Relaxed surfaces of Ir3Ge7 (Im-3m)

Miller indices refer to the conventional cell with roughly a = 8.8 Å. A slab's termination, or an adsorbate's site, needn't be the most stable one. Unless it was free, the lattice is the bulk crystal's, which may come from another functional.

A (211) slab (42 Ge and 18 Ir atoms), relaxed in r2SCAN with the first 20 atoms held:
60
Lattice="7.5407 0 0 0 12.314 0 0 0 24.0955" pbc="T T F"
Ge 3.77 3.078 10.715
Ge 2.523 6.157 10.715
Ge 5.018 6.157 10.715
Ge 3.77 9.235 10.715
Ge 6.284 1.539 11.603
Ge 6.284 10.775 11.603
Ir 0.804 0 11.852
Ge 3.355 0 11.891
Ge 0.841 4.097 11.904
Ir 5.832 4.064 11.923
Ge 0.841 8.217 11.904
Ir 5.832 8.25 11.923
Ge 1.673 2.06 13.08
Ir 4.223 2.093 13.061
Ir 1.709 6.157 13.132
Ge 6.7 6.157 13.093
Ir 4.223 10.221 13.061
Ge 1.673 10.254 13.08
Ge 3.77 4.618 13.381
Ge 3.77 7.696 13.381
Ge 1.595 4.02 6.98
Ge 1.595 8.294 6.98
Ge 7.243 0 7.071
Ge 2.456 0 7.446
Ge 3.862 4.473 7.899
Ge 3.862 7.841 7.899
Ge 5.813 1.926 8.129
Ge 5.813 10.388 8.129
Ge 0.662 6.157 8.342
Ir 5.634 6.157 8.408
Ir 3.355 2.048 8.501
Ir 3.355 10.266 8.501
Ge 6.7 4.067 9.413
Ge 6.7 8.247 9.413
Ge 4.238 0 9.583
Ir 6.721 0 9.633
Ir 1.726 4.052 9.579
Ir 1.726 8.262 9.579
Ge 1.22 1.543 9.732
Ge 1.22 10.771 9.732
Ge 5.075 0 14.197
Ge 6.292 3.045 14.199
Ge 6.292 9.269 14.199
Ge 0.056 0 14.27
Ir 0.826 2.075 15.41
Ge 1.305 4.646 15.368
Ir 3.371 6.157 15.376
Ge 1.305 7.668 15.368
Ir 0.826 10.239 15.41
Ge 3.357 2.025 15.547
Ge 5.939 6.157 15.521
Ge 3.357 10.289 15.547
Ir 6.641 4.003 16.351
Ir 6.641 8.311 16.351
Ge 1.839 0 16.519
Ir 4.51 0 16.555
Ge 4.262 4.231 16.564
Ge 4.262 8.083 16.564
Ge 6.313 1.639 16.887
Ge 6.313 10.675 16.887

A (111) slab (70 Ge and 30 Ir atoms), relaxed in r2SCAN with the first 34 atoms held:
100
Lattice="12.314 0 0 6.157 10.6642 0 0 0 26.0928" pbc="T T F"
Ge 6.157 3.555 11.373
Ge 12.314 7.109 11.392
Ir 6.157 1.138 12.187
Ge 2.06 1.189 12.224
Ge 10.254 1.189 12.224
Ir 4.064 4.763 12.187
Ir 8.25 4.763 12.187
Ge 6.157 8.286 12.224
Ge 10.775 4.443 12.639
Ge 13.853 4.443 12.639
Ge 9.235 7.109 12.639
Ge 15.392 7.109 12.639
Ge 10.775 9.776 12.639
Ge 13.853 9.776 12.639
Ge 4.097 2.365 13.055
Ge 8.217 2.365 13.055
Ir 12.314 2.417 13.092
Ge 6.157 5.933 13.055
Ir 8.25 9.456 13.092
Ir 16.378 9.456 13.092
Ge 0 0 13.906
Ge 12.314 7.109 13.887
Ge 6.157 1.176 14.737
Ge 4.097 4.744 14.737
Ge 8.217 4.744 14.737
Ir 12.314 4.692 14.701
Ir 10.221 8.318 14.701
Ir 14.407 8.318 14.701
Ge 3.078 0 15.153
Ge 9.235 0 15.153
Ge 1.539 2.666 15.153
Ge 10.775 2.666 15.153
Ge 4.618 7.998 15.153
Ge 7.696 7.998 15.153
Ge 6.157 1.182 7.402
Ir 12.314 4.41 7.389
Ge 4.102 4.741 7.402
Ge 8.212 4.741 7.402
Ir 9.976 8.459 7.389
Ir 14.652 8.459 7.389
Ge 3.21 0.116 7.632
Ge 9.104 0.116 7.632
Ge 1.705 2.722 7.632
Ge 10.609 2.722 7.632
Ge 4.653 7.827 7.632
Ge 7.661 7.827 7.632
Ge 10.494 6.059 7.754
Ge 14.134 6.059 7.754
Ge 12.314 9.211 7.754
Ir 4.13 2.384 8.172
Ir 8.184 2.384 8.172
Ir 6.157 5.896 8.172
Ge 6.157 3.555 8.926
Ge 0 0 8.964
Ir 2.103 1.214 9.703
Ir 10.211 1.214 9.703
Ir 6.157 8.236 9.703
Ge 12.314 4.723 9.773
Ge 10.247 8.303 9.773
Ge 14.381 8.303 9.773
Ge 4.624 0.847 10.124
Ge 7.69 0.847 10.124
Ge 3.045 3.581 10.124
Ge 9.269 3.581 10.124
Ge 4.578 6.237 10.124
Ge 7.736 6.237 10.124
Ge 12.314 2.365 10.548
Ir 10.235 5.909 10.539
Ir 14.393 5.909 10.539
Ge 8.205 9.482 10.548
Ir 12.314 9.51 10.539
Ge 16.423 9.482 10.548
Ir 4.029 2.326 15.526
Ir 8.285 2.326 15.526
Ge 10.255 5.921 15.521
Ge 14.373 5.921 15.521
Ir 6.157 6.012 15.526
Ge 12.314 9.487 15.521
Ge 6.157 3.555 16.189
Ge 0 0 16.336
Ir 2.032 1.173 17.123
Ir 10.282 1.173 17.123
Ir 6.157 8.317 17.123
Ge 12.314 4.786 17.366
Ge 10.302 8.271 17.366
Ge 14.326 8.271 17.366
Ge 4.548 1.034 17.774
Ge 7.765 1.034 17.774
Ge 3.17 3.422 17.774
Ge 9.144 3.422 17.774
Ge 4.778 6.208 17.774
Ge 7.536 6.208 17.774
Ge 12.314 2.275 17.936
Ir 10.101 5.832 17.912
Ir 14.527 5.832 17.912
Ge 8.127 9.527 17.936
Ge 16.501 9.527 17.936
Ir 12.314 9.665 17.912
Ge 6.157 3.555 18.597
Ge 12.314 7.109 18.802

A (411) slab (70 Ge and 30 Ir atoms), relaxed in r2SCAN:
100
Lattice="12.314 0 0 -6.157 13.061 0 0 0 26.0589" pbc="T T F"
Ge 0 6.416 7.44
Ir 6.157 11.04 7.583
Ge 6.157 8.664 8.009
Ge 4.464 5.837 8.455
Ge 7.85 5.837 8.455
Ge -4.099 10.619 8.731
Ge 4.099 10.619 8.731
Ge 3.908 0.416 8.768
Ge 8.406 0.416 8.768
Ir -2.048 6.297 8.768
Ir 2.048 6.297 8.768
Ge 1.96 3.91 9.311
Ge 10.354 3.91 9.311
Ir 6.157 4.227 9.254
Ir 4.051 8.175 9.36
Ir 8.263 8.175 9.36
Ge -1.601 8.637 9.379
Ge 1.601 8.637 9.379
Ge 6.157 12.548 9.439
Ge 6.157 1.675 9.82
Ge 0 5.831 10.06
Ge -1.527 11.701 10.22
Ge 1.527 11.701 10.22
Ge 4.155 3.376 10.562
Ge 8.159 3.376 10.562
Ge 6.157 7.781 10.65
Ir 0 3.429 10.713
Ir -4.046 12.162 10.752
Ir 4.046 12.162 10.752
Ir 0 9.786 10.946
Ge 3.102 6.493 11.027
Ge 9.212 6.493 11.027
Ge 1.572 1.489 11.343
Ge 10.742 1.489 11.343
Ir 4.094 0.977 11.398
Ir 8.22 0.977 11.398
Ge 6.157 5.405 11.381
Ge -4.116 9.715 11.359
Ge 4.116 9.715 11.359
Ge 0 7.349 11.988
Ge 6.157 11.596 12.046
Ge -1.567 4.334 12.511
Ge 1.567 4.334 12.511
Ge -2.005 9.214 12.611
Ge 2.005 9.214 12.611
Ge 6.157 0.519 12.733
Ir 4.081 4.856 12.718
Ir 8.233 4.856 12.718
Ir 6.157 9.172 12.754
Ge -2.963 12.335 13.029
Ge 2.963 12.335 13.029
Ir 0 2.438 13.304
Ir -2.076 6.754 13.341
Ir 2.076 6.754 13.341
Ge 0 11.09 13.326
Ge 4.152 2.396 13.447
Ge 8.162 2.396 13.447
Ge 4.59 7.276 13.547
Ge 7.724 7.276 13.547
Ge 0 0.014 14.013
Ge 6.157 4.261 14.071
Ge 2.041 1.895 14.7
Ge 10.273 1.895 14.7
Ge 0 6.205 14.678
Ge -4.585 10.12 14.716
Ge 4.585 10.12 14.716
Ir -2.063 10.632 14.661
Ir 2.063 10.632 14.661
Ge 3.055 5.117 15.032
Ge 9.259 5.117 15.032
Ir 6.157 1.824 15.113
Ir 6.157 8.18 15.346
Ir -4.046 12.509 15.307
Ir 4.046 12.509 15.307
Ge 0 3.828 15.409
Ge -2.002 8.233 15.497
Ge 2.002 8.233 15.497
Ge -1.527 12.97 15.839
Ge 1.527 12.97 15.839
Ge 6.157 5.778 15.999
Ge 0 9.934 16.239
Ge 6.157 12.122 16.62
Ge 4.556 2.973 16.68
Ge 7.758 2.973 16.68
Ir 2.106 3.435 16.699
Ir 10.208 3.435 16.699
Ge 4.197 7.699 16.748
Ge 8.117 7.699 16.748
Ir 0 7.382 16.805
Ge 2.058 0.991 17.328
Ge 10.256 0.991 17.328
Ir 4.109 5.313 17.291
Ir 8.205 5.313 17.291
Ge -2.249 11.193 17.291
Ge 2.249 11.193 17.291
Ge -1.693 5.772 17.604
Ge 1.693 5.772 17.604
Ge 0 2.945 18.05
Ir 0 0.57 18.476
Ge 6.157 5.194 18.619

A (321) slab (70 Ge and 30 Ir atoms), relaxed in r2SCAN with the first 40 atoms held:
100
Lattice="7.5407 0 0 -2.5136 18.8099 0 0 0 26.5838" pbc="T T F"
Ge 5.868 0.455 11.626
Ir -0.804 13.032 11.605
Ge 4.186 12.996 11.617
Ir 3.318 0.484 11.651
Ge 3.77 3.023 11.814
Ge 1.257 7.726 11.814
Ir 5.832 4.487 12.35
Ge 0.841 4.48 12.387
Ge 3.77 6.046 12.396
Ge 0.009 10.749 12.396
Ge 2.504 10.749 12.396
Ge -1.257 15.451 12.396
Ge 1.673 17.017 12.405
Ir 4.223 17.01 12.442
Ge 1.257 13.772 12.978
Ge -1.257 18.474 12.978
Ir 1.709 2.204 13.141
Ge 6.7 2.233 13.166
Ir 3.318 8.465 13.187
Ge 5.868 8.501 13.175
Ir 1.709 6.315 13.932
Ge 6.7 6.278 13.945
Ge -1.673 12.547 13.953
Ir 3.318 12.576 13.978
Ge 3.77 1.008 14.141
Ge 3.77 15.115 14.141
Ge 2.523 4.031 14.723
Ge 5.018 4.031 14.723
Ge 1.257 8.733 14.723
Ge 4.186 10.299 14.732
Ir -1.709 16.58 14.677
Ge 0.841 16.572 14.714
Ge 3.77 18.138 14.723
Ir -0.804 10.292 14.77
Ge 3.77 7.054 15.305
Ge 1.257 11.756 15.305
Ir 5.832 1.747 15.514
Ge 0.841 1.783 15.502
Ge -0.841 14.325 15.493
Ir 1.709 14.296 15.468
Ge -1.362 16.403 7.346
Ge 3.259 17.941 7.663
Ge 1.227 0.741 7.836
Ge 0.322 5.323 7.885
Ir 0.533 17.793 7.865
Ge -0.905 9.432 8.286
Ge 3.752 13.041 8.42
Ge 3.299 3.19 8.622
Ir 4.308 15.438 8.556
Ge 1.789 15.759 8.625
Ir 0.877 3.067 8.71
Ge 4.22 0.827 9.201
Ge 1.344 9.658 9.243
Ge -0.985 14.108 9.227
Ge 3.303 7.071 9.337
Ir 6.751 0.9 9.356
Ir 0.869 7.137 9.447
Ge 1.098 12.847 9.845
Ge 6.216 3.375 9.885
Ge 5.783 11.202 10.008
Ir 3.128 11.302 10.007
Ge 4.943 17.405 10.024
Ge 1.679 4.91 10.147
Ir 4.171 4.905 10.132
Ge -0.1 17.429 10.186
Ge 6.234 6.397 10.507
Ge 1.267 1.641 10.69
Ge 4.208 9.05 10.786
Ir -0.778 8.883 10.891
Ir 0.812 15.214 10.944
Ge 3.358 15.206 10.875
Ir 5.803 5.893 16.228
Ir 1.71 18.38 16.22
Ge 0.795 5.765 16.326
Ge -0.809 18.358 16.269
Ge 3.728 13.097 16.443
Ge 6.31 8.387 16.607
Ge 3.733 1.962 16.965
Ir 1.906 3.589 16.986
Ir 0.84 9.848 16.979
Ge 3.33 9.851 16.968
Ge 2.49 16.117 17.044
Ge 4.997 16.081 17.045
Ge 6.871 3.556 17.104
Ge -1.224 11.36 17.229
Ge 6.325 0.262 17.621
Ir 4.146 7.635 17.677
Ge 3.701 5.137 17.848
Ge 1.71 7.695 17.788
Ir -1.775 13.814 17.751
Ge 0.741 13.784 17.841
Ir 4.134 11.666 18.426
Ir -1.741 17.876 18.422
Ge 1.717 11.507 18.542
Ge 0.763 17.76 18.669
Ge 6.001 5.407 18.779
Ir 1.73 15.486 19.217
Ge 4.658 9.426 19.259
Ge 3.736 13.994 19.32
Ge -0.823 15.661 19.265
